Relaxed structures: SrSnO3/K0.5Ag0.5Ta0.75Sb0.25O3 on K0.5Ag0.5Ta0.75Sb0.25O3(001)

Each layer is strained to the substrate's lattice, and an alloy is one ordered cell. In a superlattice, the layers' middles were held while the interfaces relaxed.

Bulk SrSnO3, strained in its (001) plane, started from a⁻a⁻c⁺ tilts (SrSnO3), relaxed in r2SCAN:
{"group": "Pnma", "cell": {"a": 5.59, "b": 8.261, "c": 5.59}, "sites": [["O", "4c", 0.0092, 0.25, 0.0544], ["O", "8d", 0.2045, 0.0291, 0.7043], ["Sn", "4a", 0, 0, 0], ["Sr", "4c", 0.0262, 0.75, 0.4956]]}

Bulk SrSnO3, strained in its (001) plane, started from a⁻a⁻c⁻ tilts (SrSnO3), relaxed in r2SCAN:
{"group": "C2/c", "cell": {"a": 10.017, "b": 5.59, "c": 5.59, "beta": 123.91}, "sites": [["O", "4e", 0, 0.251, 0.75], ["O", "8f", 0.2495, 0.0568, 0.6927], ["Sn", "4c", 0.25, 0.25, 0], ["Sr", "4e", 0, 0.2502, 0.25]]}

A superlattice of the two layers (6 Ag, 5 K, 72 O, 3 Sb, 13 Sn, 13 Sr and 8 Ta atoms), relaxed in r2SCAN:
120
Lattice="5.59 0 0 0 5.59 0 0.0027 -0.0054 48.8494" pbc="T T T"
Ta 0.023 5.572 0.001
O 4.449 3.982 0.052
O 0.083 0.076 1.958
O 2.594 2.739 2.017
Ag 0.035 2.79 1.98
K 2.813 5.564 1.976
O 4.16 1.364 3.936
O 4.227 4.157 3.878
Ta 0.007 0.006 3.978
Sb 2.791 2.792 3.963
O 1.425 4.23 4.016
O 1.36 1.427 4.083
K 2.799 0 5.958
O 2.869 2.811 5.951
Ag 5.584 2.801 5.954
O 5.539 5.566 5.955
Ta 0.001 0 7.939
O 1.401 1.395 7.918
Ta 2.796 2.795 7.939
O 1.401 4.194 7.919
O 4.191 1.396 7.959
O 4.191 4.195 7.96
O 0.025 0.001 9.924
K 2.796 0 9.922
Ag 0.002 2.795 9.916
O 2.759 2.795 9.926
Ta 0.001 0 11.908
O 1.395 1.406 11.931
O 4.189 1.396 11.886
Sb 2.796 2.795 11.908
O 1.404 4.195 11.93
O 4.198 4.185 11.886
K 2.797 0 13.894
O 5.568 -0.001 13.893
Ag 0.001 2.795 13.901
O 2.834 2.796 13.891
O 1.404 1.395 15.848
O 1.4 4.196 15.826
Ta 0.005 0.002 15.882
O 4.196 1.406 15.928
Ta 2.791 2.802 15.873
O 4.186 4.2 15.911
K 2.795 0.022 17.833
Ag 0.008 2.812 17.848
O 2.678 2.821 17.871
O 0.074 5.552 17.865
O 4.345 1.554 19.713
Sb 2.806 2.812 19.846
O 4.031 4.378 19.815
Ta 5.588 0.013 19.864
O 1.58 1.247 19.953
O 1.293 4.091 19.965
O 5.464 0.011 21.806
O 2.998 2.8 21.797
Sr 2.801 0.029 21.916
Ag 5.559 2.841 21.966
O 1.092 1.72 23.764
Sn 5.582 0.022 23.905
Sn 2.79 2.811 23.904
O 1.706 4.528 23.867
O 3.864 1.1 23.986
O 4.444 3.953 24.064
O 0.116 0.07 25.983
Sr 0.011 2.789 25.978
O 2.67 2.758 25.984
Sr 2.787 5.584 25.991
O 4.506 1.709 28.033
O 3.893 4.494 27.998
Sn 0.01 0.002 28.061
O 1.724 1.073 28.141
Sn 2.79 2.789 28.061
O 1.08 3.874 28.089
O 2.836 2.819 30.143
Sr 5.586 2.785 30.138
Sr 2.817 5.568 30.144
O 5.546 5.58 30.144
Sn 0.003 -0.002 32.223
O 3.877 1.078 32.227
O 1.082 1.713 32.219
Sn 2.798 2.793 32.223
O 4.513 3.873 32.227
O 1.718 4.508 32.219
O 0.008 -0.002 34.301
Sr 2.797 -0.002 34.301
Sr 0.004 2.793 34.301
O 2.792 2.793 34.301
Sn 0.003 -0.003 36.38
O 1.718 1.077 36.384
O 4.513 1.712 36.376
Sn 2.798 2.792 36.38
O 1.082 3.872 36.384
O 3.877 4.507 36.376
Sr 2.799 -0.003 38.458
O 5.587 -0.003 38.458
Sr 0.002 2.792 38.458
O 2.803 2.792 38.458
Sn 0.006 -0.001 40.537
O 3.88 1.078 40.547
O 1.079 1.716 40.512
Sn 2.795 2.79 40.538
O 1.719 4.506 40.532
O 4.507 3.877 40.572
O 0.07 0.026 42.618
Sr 2.78 0.013 42.611
O 2.746 2.742 42.621
Sr 0.009 2.791 42.62
O 3.881 4.505 44.602
O 4.516 1.701 44.686
Sn 2.807 2.79 44.698
O 1.091 3.871 44.721
Sn 5.591 5.577 44.696
O 1.705 1.085 44.793
Sr 0.005 2.786 46.781
O 2.928 2.861 46.763
O 5.494 5.491 46.788
Sr 2.82 5.568 46.762
O 1.247 1.494 48.601
O 4.062 1.162 48.719
O 1.574 4.37 48.668
Sn 2.815 2.769 48.843
